Relaxed structures from a DFT study of interstitial O in amorphous InGaZnO4 (cooled at 270 K/ps)

They can include metastable forms and reference structures, such as a clean host or a free molecule. Learned potentials proposed many of the starting structures, and made any amorphous part.

A periodic cell (24 Ga, 24 In, 96 O and 24 Zn atoms), relaxed in HSE06:
168
Lattice="12.9558 0 0 0 12.9558 0 0 0 12.9558" pbc="T T T"
O 4.057 4.371 0.146
O 4.601 7.059 0.059
O 9.366 7.26 0.289
Zn 4.405 2.468 0.427
Ga 10.107 5.583 0.373
O 10.522 2.127 0.492
O 6.758 10.158 0.529
O 8.232 0.036 0.595
Ga 2.072 10.499 0.771
Zn 7.229 4.177 0.945
O 11.608 4.827 1.096
O 2.854 1.43 1.326
Zn 12.723 12.567 1.311
Ga 4.319 5.767 1.394
O 9.052 4.51 1.508
O 9.494 9.676 1.521
O 5.456 12.926 1.526
O 6.015 2.669 1.632
O 1.472 4.037 1.605
O 0.518 10.897 1.622
Ga 6.899 1.015 1.677
In 0.446 5.832 1.685
O 12.365 7.789 1.666
O 12.881 1.433 1.859
Ga 10.53 3.445 1.858
Ga 7.649 9.783 2.094
In 11.564 10.049 2.059
Ga 1.482 2.346 2.227
O 2.855 6.524 2.21
Zn 9.106 7.587 2.16
O 3.119 10.089 2.193
O 5.837 5.247 2.321
O 11.04 12.245 2.453
Zn 9.168 12.45 2.516
O 7.265 8.105 2.642
Zn 3.978 0.558 2.686
Zn 2.991 8.276 2.765
O 8.056 1.046 3.108
O 7.779 11.217 3.203
Ga 5.443 3.506 3.286
Zn 11.63 0.996 3.384
O 10.963 2.798 3.452
O 3.687 3.937 3.536
O 10.158 6.927 3.542
O 0.615 6.111 3.746
Zn 6.271 6.7 3.651
Zn 2.52 5.516 3.939
O 4.093 12.059 3.92
O 1.593 1.914 3.997
In 12.102 7.473 4.023
O 12.077 9.502 3.959
Ga 2.808 10.814 3.952
O 4.667 1.752 4.194
O 6.963 3.465 4.297
O 4.505 6.59 4.606
O 2.933 9.068 4.552
Ga 7.908 1.881 4.736
O 1.28 11.556 4.661
Ga 3.03 2.719 4.884
Ga 8.041 11.062 4.997
O 7.442 6.474 5.151
In 9.262 7.428 5.335
In 5.14 0.068 5.414
O 11.939 0.869 5.372
Zn 11.078 3.199 5.354
O 8.984 9.574 5.403
Zn 0.091 10.189 5.438
In 1.073 0.445 5.538
O 9.113 12.549 5.496
O 9.219 2.757 5.643
Ga 4.06 8.088 5.616
O 2.383 4.414 5.661
In 8.088 4.569 5.675
O 11.332 7.651 6.056
O 6.656 11.581 6.129
O 6.763 1.328 6.17
O 5.477 9.115 6.153
O 2.684 1.502 6.3
Zn 4.073 5.464 6.265
Ga 10.76 12.774 6.335
O 12.224 4.312 6.384
O 9.768 5.577 6.466
O 11.521 11.115 6.672
O 3.15 7.072 6.819
O 3.947 12.146 6.813
Ga 1.04 4.56 6.94
Ga 11.6 6.045 7.009
O 0.93 9.42 7.036
Ga 6.788 8.333 7.222
In 10.025 9.65 7.221
In 7.909 12.763 7.396
O 8.583 7.989 7.462
O 4.787 4.31 7.57
O 7.372 4.283 7.562
O 0.458 6.214 7.622
In 4.833 10.588 7.704
O 0.852 12.648 7.67
O 9.932 0.427 7.935
In 6.179 2.569 7.891
O 5.849 6.957 7.923
Zn 8.85 6.043 8.144
In 1.798 7.861 8.093
In 2.906 0.457 8.159
O 1.78 3.556 8.276
In 12.944 10.619 8.363
O 8.772 10.94 8.467
Ga 6.16 5.299 8.714
O 3.506 9.256 8.69
O 6.369 9.548 8.666
O 4.293 1.885 8.85
O 11.348 9.264 8.758
O 6.948 0.832 8.91
O 10.763 6.276 8.852
Ga 0.03 0.396 9.198
Zn 10.243 1.908 9.159
O 12.164 1.982 9.198
In 3.642 3.965 9.272
O 9.593 3.604 9.544
O 4.035 12.001 9.472
In 5.011 7.999 9.639
O 7.762 5.819 9.691
O 11.857 11.98 9.744
O 6.056 3.595 9.825
Ga 10.999 7.877 9.838
Zn 7.887 9.594 9.949
In 9.795 12.028 9.882
O 1.665 0.911 9.954
In 0.8 3.033 10.042
O 4.712 5.889 9.984
Ga 10.793 4.855 10.11
O 1.966 7.281 10.104
In 5.328 0.594 10.215
O 1.009 10.564 10.193
O 12.543 4.669 10.445
In 3.001 10.475 10.482
O 9.445 8.379 10.678
In 7.883 3.884 10.79
O 2.261 4.474 10.751
Ga 0.816 6.03 10.769
O 9.717 0.844 10.868
O 12.234 7.288 11.02
O 6.726 8.291 11.057
O 4.188 9.055 11.333
O 8.781 10.872 11.401
In 8.143 6.863 11.487
Zn 12.655 11.224 11.485
O 9.746 5.248 11.566
O 6.078 12.153 11.56
Zn 5.14 5.455 11.778
O 4.154 1.244 11.882
Zn 2.899 7.604 11.991
In 2.078 0.728 12.085
O 0.971 2.545 12.134
O 6.989 5.254 12.287
O 7.755 2.572 12.396
O 0.076 12.921 12.362
Ga 9.127 1.415 12.478
Zn 9.776 9.365 12.462
Ga 7.481 11.565 12.499
O 2.874 11.685 12.504
O 1.238 6.255 12.636
Zn 5.638 8.765 12.622
O 11.638 9.976 12.626
Zn 2.071 4.205 12.7
In 12.875 8.255 12.688
O 1.777 9.062 12.673
Zn 12.317 1.862 12.883
Zn 4.664 12.38 12.868

A periodic cell (24 Ga, 24 In, 96 O and 24 Zn atoms), relaxed in r2SCAN:
168
Lattice="12.9558 0 0 0 12.9558 0 0 0 12.9558" pbc="T T T"
O 4.033 4.416 0.174
O 9.552 7.274 0.214
Ga 10.205 5.554 0.34
O 10.513 2.129 0.539
Zn 4.445 2.467 0.461
O 8.255 0.006 0.59
O 4.382 7.385 0.574
O 6.773 10.147 0.565
Ga 2.07 10.498 0.706
Zn 7.248 4.182 1.013
O 11.685 4.817 1.142
O 2.809 1.461 1.299
Zn 12.791 12.575 1.387
O 5.474 0.042 1.453
O 9.088 4.555 1.489
Ga 4.194 5.749 1.523
O 9.571 9.718 1.495
Ga 6.936 1.067 1.659
O 6.034 2.718 1.658
O 1.544 4.049 1.652
O 12.374 7.801 1.715
O 0.588 10.899 1.672
O 12.866 1.443 1.948
Ga 10.535 3.466 1.914
In 0.538 5.876 1.864
Zn 9.362 7.612 2.075
Ga 7.723 9.749 2.097
In 11.624 10.074 2.102
O 3.242 10.157 2.061
Ga 1.465 2.358 2.282
Zn 3.536 8.268 2.296
O 5.752 5.208 2.381
O 2.704 6.397 2.476
O 11.055 12.243 2.47
Zn 9.17 12.388 2.493
Zn 4.017 0.655 2.608
O 7.528 8.03 2.563
O 8.098 0.987 3.085
O 7.755 11.192 3.201
Zn 11.554 0.979 3.417
O 10.86 2.774 3.522
Ga 5.568 3.581 3.483
Zn 6.363 6.788 3.487
O 10.133 6.933 3.611
O 4.765 7.808 3.678
Ga 2.84 10.982 3.743
O 0.381 6.11 3.944
O 4.176 12.183 3.859
O 4.561 1.989 3.977
O 12.173 9.607 4.038
O 1.696 2.093 4.069
O 7.238 3.358 4.183
In 12.006 7.594 4.179
O 1.296 11.801 4.429
Zn 2.254 5.945 4.457
O 4.385 4.423 4.695
O 2.62 9.436 4.685
Ga 8.013 1.706 4.786
Ga 3.116 2.965 5.041
Ga 7.901 11.084 5.016
O 7.223 6.367 5.168
Ga 4.024 8.393 5.215
Zn 0.674 10.08 5.217
In 9.043 7.412 5.298
O 11.897 0.951 5.418
O 8.868 9.586 5.378
In 4.872 0.277 5.487
In 1.121 0.579 5.504
Zn 11.039 3.062 5.461
O 8.988 12.641 5.472
O 2.044 4.386 5.63
In 8.063 4.457 5.718
O 9.204 2.601 5.849
O 6.614 1.352 6.146
O 3.113 6.998 6.088
O 5.422 9.118 6.148
O 2.993 1.483 6.246
O 11.127 7.737 6.165
O 6.544 11.592 6.197
Zn 4.491 5.587 6.29
Ga 10.681 12.815 6.34
O 9.645 5.595 6.448
O 12.011 4.259 6.571
O 11.387 11.178 6.739
O 3.782 12.027 6.774
Ga 0.853 4.486 6.982
Ga 11.481 6.069 7.005
O 0.911 9.371 6.984
Ga 6.646 8.209 7.189
In 9.997 9.601 7.154
O 8.444 7.937 7.428
In 7.819 12.738 7.434
O 0.417 6.252 7.465
O 7.29 4.249 7.62
O 0.847 12.738 7.583
O 4.701 4.26 7.668
O 5.627 6.786 7.747
In 4.841 10.562 7.664
In 1.909 7.77 7.841
In 6.102 2.546 7.926
O 9.835 0.417 7.96
In 2.884 0.367 8.193
Zn 8.775 6.051 8.155
In 12.868 10.609 8.246
O 1.647 3.45 8.271
O 8.675 10.895 8.474
O 3.494 9.136 8.603
O 6.299 9.385 8.689
Ga 6.091 5.261 8.795
O 10.709 6.291 8.836
O 11.279 9.299 8.773
O 4.248 1.83 8.894
O 6.927 0.865 8.96
Zn 10.169 1.902 9.142
Ga 12.953 0.391 9.153
O 12.092 1.965 9.194
In 3.498 3.875 9.255
O 9.556 3.624 9.483
O 4.062 11.914 9.458
O 7.69 5.851 9.709
In 4.965 7.953 9.698
O 11.837 11.986 9.718
Ga 10.983 7.89 9.832
In 9.773 12.002 9.848
O 1.992 7.197 9.878
Zn 7.86 9.556 9.923
O 1.625 0.885 9.965
O 5.99 3.615 10.007
In 0.705 2.994 10.097
Ga 10.778 4.851 10.066
O 4.703 5.901 10.064
O 0.995 10.648 10.064
In 5.311 0.555 10.263
O 12.532 4.705 10.411
In 2.947 10.378 10.44
Ga 0.838 6.066 10.699
O 9.407 8.362 10.656
In 7.923 3.871 10.834
O 2.227 4.426 10.773
O 9.706 0.838 10.864
O 12.246 7.291 10.988
O 6.686 8.291 11.145
O 4.121 8.966 11.371
O 8.774 10.852 11.393
Zn 12.673 11.234 11.434
In 8.128 6.871 11.543
O 9.733 5.19 11.553
O 6.056 12.071 11.56
Zn 5.186 5.016 11.667
O 4.152 1.268 11.903
In 2.07 0.736 12.107
Zn 2.868 7.585 12.136
O 0.914 2.55 12.182
O 7.763 2.549 12.437
O 6.969 5.262 12.356
Zn 9.814 9.411 12.421
O 2.877 11.678 12.436
O 0.078 12.899 12.416
Ga 9.146 1.384 12.494
O 1.699 9.124 12.542
Ga 7.485 11.542 12.511
O 1.306 6.299 12.596
O 11.672 10.002 12.596
Zn 2.014 4.211 12.722
In 12.82 8.223 12.711
Zn 5.604 8.777 12.699
Zn 12.289 1.824 12.939
Zn 4.652 12.316 12.879

A periodic cell (24 Ga, 24 In, 97 O and 24 Zn atoms, charge -1, net moment 1 μB), relaxed in r2SCAN:
169
Lattice="12.9558 0 0 0 12.9558 0 0 0 12.9558" pbc="T T T"
O 4.126 4.389 0.128
O 4.661 7.084 0.058
O 1.945 8.901 0.183
O 9.422 7.324 0.299
Ga 10.11 5.624 0.37
O 8.168 0.118 0.465
O 10.645 2.144 0.455
Zn 4.415 2.487 0.548
O 6.762 10.157 0.476
Zn 7.267 4.169 0.933
O 11.64 4.875 1.044
Ga 2.204 10.537 0.982
Zn 0.276 12.645 1.339
Ga 4.355 5.796 1.411
O 2.982 1.411 1.493
O 1.472 3.888 1.45
O 9.09 4.534 1.512
O 9.472 9.727 1.504
In 0.568 5.683 1.618
O 5.539 12.855 1.617
Ga 6.994 0.961 1.722
O 6.101 2.655 1.665
O 0.516 10.886 1.661
Ga 10.587 3.469 1.818
O 12.913 7.714 1.815
O 0.011 1.409 1.901
Ga 7.636 9.801 2.048
O 2.772 6.39 2.134
In 11.424 10.379 2.136
Zn 9.169 7.634 2.193
Ga 1.599 2.32 2.307
Zn 2.058 8.193 2.313
O 5.858 5.312 2.4
O 2.992 9.945 2.537
O 7.327 8.105 2.662
Zn 4.123 0.562 2.79
O 10.834 12.298 2.753
O 8.066 0.994 3.196
Zn 11.556 1.019 3.318
Ga 5.517 3.534 3.301
O 11.061 2.859 3.419
O 3.7 3.874 3.386
O 7.555 11.025 3.387
O 10.342 6.943 3.467
Zn 9.078 12.262 3.528
O 0.61 5.77 3.824
Zn 6.214 6.888 3.766
Zn 2.684 5.469 3.918
O 11.909 9.566 3.945
In 12.336 7.542 4.002
O 1.571 2.036 4.114
O 4.011 12.185 4.122
O 1.572 7.973 4.233
Ga 2.824 10.833 4.167
O 4.743 1.834 4.284
O 7.031 3.448 4.336
O 4.372 6.661 4.582
O 1.202 11.568 4.683
Ga 7.965 1.817 4.835
Ga 3.122 2.758 4.907
Ga 7.333 10.261 5.043
O 7.507 6.538 5.234
Ga 3.15 7.945 5.236
In 9.459 7.41 5.288
O 11.927 0.997 5.408
Zn 11.184 3.133 5.365
O 9.024 9.556 5.358
Zn 12.917 10.226 5.425
In 1.056 0.49 5.527
O 3.509 9.71 5.454
O 9.077 12.774 5.472
O 6.157 8.945 5.595
In 4.946 0.223 5.678
O 9.299 2.763 5.669
O 2.555 4.426 5.667
In 8.17 4.569 5.659
O 11.506 7.607 6.011
O 6.512 11.528 6.133
O 2.884 1.336 6.252
O 6.759 1.325 6.251
O 12.347 4.321 6.31
Ga 10.712 12.878 6.32
O 9.876 5.551 6.447
Zn 4.375 5.736 6.396
O 11.453 11.19 6.667
O 3.013 7.052 6.814
Ga 1.161 4.593 6.882
Ga 6.946 7.971 6.944
Ga 11.696 6.013 6.99
O 0.855 9.456 7.026
In 4.847 10.208 7.053
In 9.976 9.697 7.207
In 7.833 12.659 7.335
O 4.25 12.172 7.359
O 4.841 4.269 7.54
O 8.722 7.897 7.477
O 7.458 4.293 7.573
O 0.784 12.674 7.614
O 0.502 6.164 7.724
O 5.756 6.793 7.656
In 6.253 2.555 7.947
O 9.88 0.406 7.976
In 1.742 7.926 8.13
In 2.846 0.491 8.243
O 1.805 3.487 8.197
Zn 8.949 5.941 8.155
O 6.349 9.302 8.348
In 12.911 10.665 8.385
O 8.696 10.915 8.483
O 3.531 9.315 8.579
Ga 6.206 5.283 8.706
O 11.316 9.309 8.751
O 4.308 1.906 8.893
O 10.837 6.298 8.865
Ga 12.802 0.517 9.034
O 6.984 0.777 8.959
O 12.041 2.135 9.033
Zn 10.111 1.974 9.093
In 3.647 3.965 9.209
O 9.584 3.714 9.479
In 5.029 8.028 9.502
O 7.755 5.92 9.663
Zn 7.848 9.54 9.744
O 1.456 1.053 9.799
O 6.109 3.626 9.846
Ga 11.018 7.912 9.848
O 11.856 12.036 9.755
O 4.768 5.946 9.939
In 9.75 12.081 9.875
In 0.755 3.086 9.975
Ga 10.826 4.888 10.123
O 1.986 7.359 10.127
O 3.486 12.409 10.079
In 5.328 0.595 10.251
O 0.964 10.403 10.261
In 3.015 10.443 10.365
O 12.552 4.698 10.55
O 2.276 4.518 10.671
O 9.452 8.425 10.665
O 9.74 0.931 10.839
In 7.929 3.97 10.815
Ga 0.842 6.075 10.76
O 6.722 8.386 10.952
O 12.264 7.366 11.066
O 4.149 9.019 11.271
O 8.819 10.914 11.398
In 8.139 6.953 11.489
Zn 12.657 11.246 11.504
O 6.003 12.041 11.516
O 9.744 5.305 11.553
In 2.215 0.59 11.749
Zn 5.158 5.494 11.753
O 4.237 1.301 11.977
O 1.104 2.468 12.043
Zn 2.939 7.577 12.024
O 7.009 5.338 12.311
O 7.872 2.696 12.427
Zn 9.788 9.427 12.443
O 0.223 12.895 12.351
Ga 9.181 1.447 12.49
Zn 5.628 8.812 12.547
Ga 7.482 11.6 12.454
Zn 2.183 4.106 12.598
O 1.315 6.254 12.58
O 11.67 9.986 12.702
O 2.935 11.666 12.714
In 12.953 8.305 12.76
Zn 12.462 1.855 12.878
Zn 4.709 12.42 12.943

A periodic cell (24 Ga, 24 In, 97 O and 24 Zn atoms, charge -1, net moment 1 μB), relaxed in HSE06:
169
Lattice="12.9558 0 0 0 12.9558 0 0 0 12.9558" pbc="T T T"
O 4.649 7.09 0.038
O 4.128 4.387 0.115
O 1.924 8.909 0.162
O 9.409 7.318 0.3
O 10.661 2.156 0.447
Ga 10.106 5.627 0.369
O 8.169 0.144 0.472
Zn 4.414 2.483 0.546
O 6.771 10.173 0.478
Zn 7.29 4.157 0.903
O 11.638 4.893 1.048
Ga 2.184 10.524 0.989
Zn 0.311 12.638 1.278
O 1.444 3.866 1.428
Ga 4.343 5.804 1.383
O 3.004 1.424 1.515
O 9.102 4.529 1.51
O 9.481 9.735 1.511
In 0.583 5.671 1.593
O 5.544 12.871 1.615
Ga 6.993 0.969 1.731
O 6.112 2.668 1.666
O 0.487 10.881 1.65
Ga 10.605 3.477 1.81
O 12.93 7.684 1.809
O 0.036 1.385 1.891
O 2.766 6.37 2.127
Ga 7.639 9.816 2.051
Zn 9.156 7.646 2.189
In 11.407 10.413 2.167
Ga 1.611 2.317 2.31
Zn 2.046 8.173 2.33
O 5.829 5.332 2.394
O 2.956 9.932 2.547
O 7.318 8.123 2.652
Zn 4.141 0.564 2.81
O 10.807 12.309 2.771
O 8.023 1.007 3.232
Zn 11.585 1.014 3.308
Ga 5.502 3.571 3.277
O 11.085 2.855 3.4
O 3.689 3.849 3.38
O 7.566 11.02 3.401
O 10.331 6.973 3.471
Zn 9.061 12.294 3.574
O 0.572 5.743 3.808
Zn 6.219 6.897 3.763
Zn 2.723 5.472 3.926
O 11.937 9.563 3.934
In 12.325 7.543 3.986
O 1.575 2.009 4.111
O 4.029 12.166 4.126
O 1.568 7.877 4.237
Ga 2.834 10.826 4.177
O 4.737 1.826 4.314
O 6.975 3.507 4.362
O 4.377 6.665 4.594
O 1.219 11.565 4.703
Ga 7.884 1.888 4.825
Ga 3.115 2.741 4.908
Ga 7.344 10.276 5.06
O 7.524 6.556 5.232
Ga 3.132 7.932 5.241
Zn 11.167 3.124 5.344
In 9.471 7.421 5.297
O 11.929 0.978 5.416
O 9.024 9.55 5.385
Zn 12.924 10.223 5.432
In 1.053 0.479 5.537
O 3.508 9.69 5.453
O 9.091 12.717 5.518
O 9.265 2.792 5.617
O 6.169 8.965 5.612
In 4.944 0.21 5.683
O 2.536 4.404 5.653
In 8.157 4.596 5.683
O 11.515 7.578 5.984
O 6.517 11.537 6.149
O 2.862 1.323 6.261
O 6.747 1.334 6.255
O 12.329 4.306 6.308
Ga 10.721 12.864 6.34
Zn 4.403 5.761 6.416
O 9.865 5.565 6.459
O 11.458 11.177 6.683
O 3.014 7.044 6.819
Ga 1.146 4.575 6.865
Ga 11.697 6.002 6.975
Ga 6.954 7.985 6.95
O 0.849 9.434 7.044
In 4.851 10.2 7.043
In 9.96 9.72 7.228
O 4.234 12.155 7.343
In 7.839 12.678 7.332
O 8.724 7.915 7.486
O 4.836 4.273 7.553
O 7.445 4.278 7.576
O 0.785 12.66 7.622
O 0.499 6.15 7.696
O 5.785 6.787 7.654
O 9.882 0.411 7.987
In 6.243 2.556 7.958
In 1.732 7.898 8.116
In 2.855 0.48 8.236
O 1.793 3.488 8.19
Zn 8.963 5.983 8.168
O 6.345 9.3 8.353
In 12.901 10.653 8.379
O 8.695 10.931 8.496
O 3.549 9.292 8.558
Ga 6.209 5.278 8.714
O 11.31 9.302 8.748
O 6.956 0.771 8.944
O 4.307 1.903 8.894
O 10.848 6.306 8.874
Ga 12.823 0.498 9.047
Zn 10.138 1.969 9.126
O 12.061 2.11 9.065
In 3.63 3.956 9.185
O 9.602 3.711 9.5
In 5.043 8.027 9.5
O 7.764 5.917 9.664
O 11.848 12.028 9.749
O 1.482 1.051 9.782
O 6.124 3.629 9.847
Zn 7.846 9.549 9.753
O 4.781 5.961 9.932
Ga 11.022 7.917 9.859
In 9.753 12.086 9.877
In 0.763 3.085 9.967
Ga 10.834 4.898 10.128
O 1.964 7.361 10.109
O 3.496 12.39 10.075
In 5.32 0.589 10.249
O 0.98 10.429 10.229
In 3.018 10.426 10.296
O 12.563 4.699 10.531
O 2.285 4.516 10.647
O 9.456 8.428 10.673
O 9.73 0.919 10.849
In 7.94 3.981 10.802
Ga 0.84 6.077 10.762
O 6.728 8.378 10.956
O 12.266 7.372 11.08
O 4.148 9.038 11.247
O 8.817 10.934 11.404
In 8.148 6.954 11.484
Zn 12.661 11.235 11.487
O 6.011 12.073 11.533
O 9.755 5.319 11.553
In 2.221 0.581 11.723
Zn 5.17 5.495 11.744
O 4.226 1.299 11.964
O 1.12 2.46 12.016
Zn 2.931 7.599 12.006
O 7.022 5.343 12.298
O 0.231 12.9 12.311
O 7.899 2.715 12.41
Zn 9.791 9.447 12.445
Ga 9.194 1.459 12.494
Zn 5.627 8.824 12.534
Ga 7.486 11.622 12.462
Zn 2.189 4.102 12.58
O 1.326 6.242 12.569
O 11.676 9.98 12.681
In 12.939 8.306 12.776
O 2.909 11.706 12.775
Zn 12.486 1.86 12.878
Zn 4.696 12.432 12.946

A periodic cell (24 Ga, 24 In, 97 O and 24 Zn atoms, charge -2), relaxed in r2SCAN:
169
Lattice="12.9558 0 0 0 12.9558 0 0 0 12.9558" pbc="T T T"
O 1.906 8.995 0.002
O 4.654 7.111 0.081
O 4.119 4.426 0.155
O 9.403 7.322 0.311
O 10.642 2.147 0.448
Ga 10.089 5.623 0.377
O 8.176 0.132 0.462
Zn 4.405 2.514 0.537
O 6.783 10.164 0.478
Zn 7.24 4.207 0.958
O 11.625 4.867 1.017
Ga 2.183 10.525 0.957
Zn 0.183 12.589 1.309
O 1.471 3.868 1.431
O 2.996 1.424 1.487
O 9.077 4.528 1.52
Ga 4.327 5.836 1.457
O 9.495 9.716 1.517
O 5.557 12.88 1.597
Ga 6.999 0.997 1.707
O 6.086 2.683 1.671
In 0.545 5.665 1.652
O 0.509 10.852 1.697
Ga 10.587 3.469 1.815
O 12.953 7.762 1.813
O 0.006 1.372 1.885
Ga 7.658 9.802 2.049
O 2.755 6.453 2.169
Zn 9.151 7.609 2.214
In 11.444 10.299 2.229
Ga 1.584 2.302 2.288
O 5.848 5.337 2.418
Zn 1.99 8.223 2.426
O 3.043 9.93 2.469
O 7.315 8.113 2.664
O 10.858 12.264 2.748
Zn 4.14 0.584 2.777
O 8.075 1.013 3.178
Zn 11.567 0.997 3.32
Ga 5.493 3.565 3.316
O 11.04 2.829 3.409
O 3.675 3.914 3.415
O 7.577 11.033 3.383
O 10.329 6.911 3.471
Zn 9.091 12.28 3.508
O 0.521 5.659 3.746
Zn 6.188 6.945 3.815
Zn 2.509 5.45 3.927
In 12.382 7.401 4.021
O 11.899 9.455 4.015
O 1.57 1.998 4.095
Ga 2.932 10.81 4.114
O 4.109 12.172 4.077
O 4.731 1.854 4.279
O 7.022 3.454 4.337
O 1.543 8.318 4.353
O 4.345 6.694 4.591
O 1.301 11.523 4.65
Ga 7.977 1.818 4.829
Ga 3.098 2.756 4.898
Ga 7.357 10.262 5.037
Zn 11.197 3.145 5.34
O 7.521 6.555 5.251
In 9.502 7.412 5.305
Ga 3.14 7.992 5.25
O 9.047 9.556 5.348
Zn 0.352 9.894 5.251
O 11.936 0.985 5.393
In 1.057 0.43 5.498
O 3.618 9.745 5.453
O 9.071 12.815 5.45
O 6.199 8.935 5.577
In 4.944 0.232 5.67
O 9.304 2.779 5.657
O 2.529 4.405 5.694
In 8.166 4.576 5.656
O 11.547 7.539 6.026
O 6.536 11.526 6.131
O 2.883 1.307 6.23
O 6.754 1.334 6.243
Ga 10.702 12.895 6.321
O 12.326 4.267 6.393
Zn 4.331 5.728 6.372
O 9.868 5.539 6.466
O 11.397 11.238 6.741
O 2.987 7.054 6.805
Ga 1.148 4.556 6.918
Ga 6.966 7.949 6.924
Ga 11.698 5.975 7.029
O 0.918 9.431 7.053
In 4.888 10.223 7.072
In 9.976 9.728 7.203
In 7.829 12.676 7.332
O 4.292 12.195 7.377
O 4.823 4.285 7.543
O 8.74 7.905 7.479
O 7.443 4.293 7.57
O 0.792 12.685 7.595
O 5.751 6.802 7.652
O 0.508 6.123 7.781
In 6.239 2.56 7.942
O 9.841 0.447 7.967
In 2.843 0.487 8.235
O 1.817 3.447 8.219
Zn 8.946 5.943 8.164
In 1.752 7.901 8.166
O 6.376 9.297 8.343
In 12.879 10.683 8.291
O 8.685 10.933 8.49
O 3.556 9.307 8.579
Ga 6.192 5.292 8.698
O 11.329 9.286 8.726
O 4.303 1.905 8.885
O 10.831 6.287 8.88
Ga 12.802 0.508 9.027
O 6.973 0.787 8.959
O 12.037 2.125 9.041
Zn 10.106 1.994 9.086
In 3.653 3.961 9.228
O 9.572 3.725 9.493
In 5.051 8.037 9.503
O 7.743 5.926 9.663
Zn 7.862 9.547 9.745
O 11.838 12.04 9.733
O 1.453 1.034 9.798
O 6.093 3.633 9.842
Ga 11.022 7.915 9.842
In 9.744 12.103 9.867
In 0.752 3.071 9.987
O 4.771 5.958 9.952
Ga 10.823 4.888 10.145
O 3.485 12.396 10.077
In 5.315 0.588 10.242
O 1.992 7.348 10.155
O 0.957 10.431 10.168
In 2.993 10.425 10.359
O 12.547 4.679 10.571
O 2.273 4.512 10.68
O 9.46 8.432 10.668
O 9.729 0.951 10.832
In 7.907 3.98 10.822
Ga 0.837 6.065 10.779
O 6.734 8.399 10.961
O 12.257 7.344 11.06
O 4.171 9.032 11.263
O 8.822 10.93 11.399
Zn 12.657 11.217 11.449
In 8.141 6.963 11.49
O 6.004 12.052 11.522
O 9.726 5.31 11.559
In 2.205 0.58 11.752
Zn 5.142 5.53 11.78
O 4.231 1.321 11.963
O 1.099 2.45 12.042
Zn 2.94 7.594 12.038
O 7.001 5.353 12.316
O 0.2 12.868 12.333
O 7.858 2.706 12.435
Zn 9.799 9.45 12.448
Ga 9.176 1.463 12.484
Ga 7.485 11.614 12.456
Zn 2.176 4.119 12.605
O 1.306 6.247 12.599
Zn 5.63 8.83 12.554
O 11.677 9.981 12.657
O 2.926 11.7 12.733
In 12.941 8.295 12.755
Zn 12.457 1.839 12.873
Zn 4.701 12.441 12.94
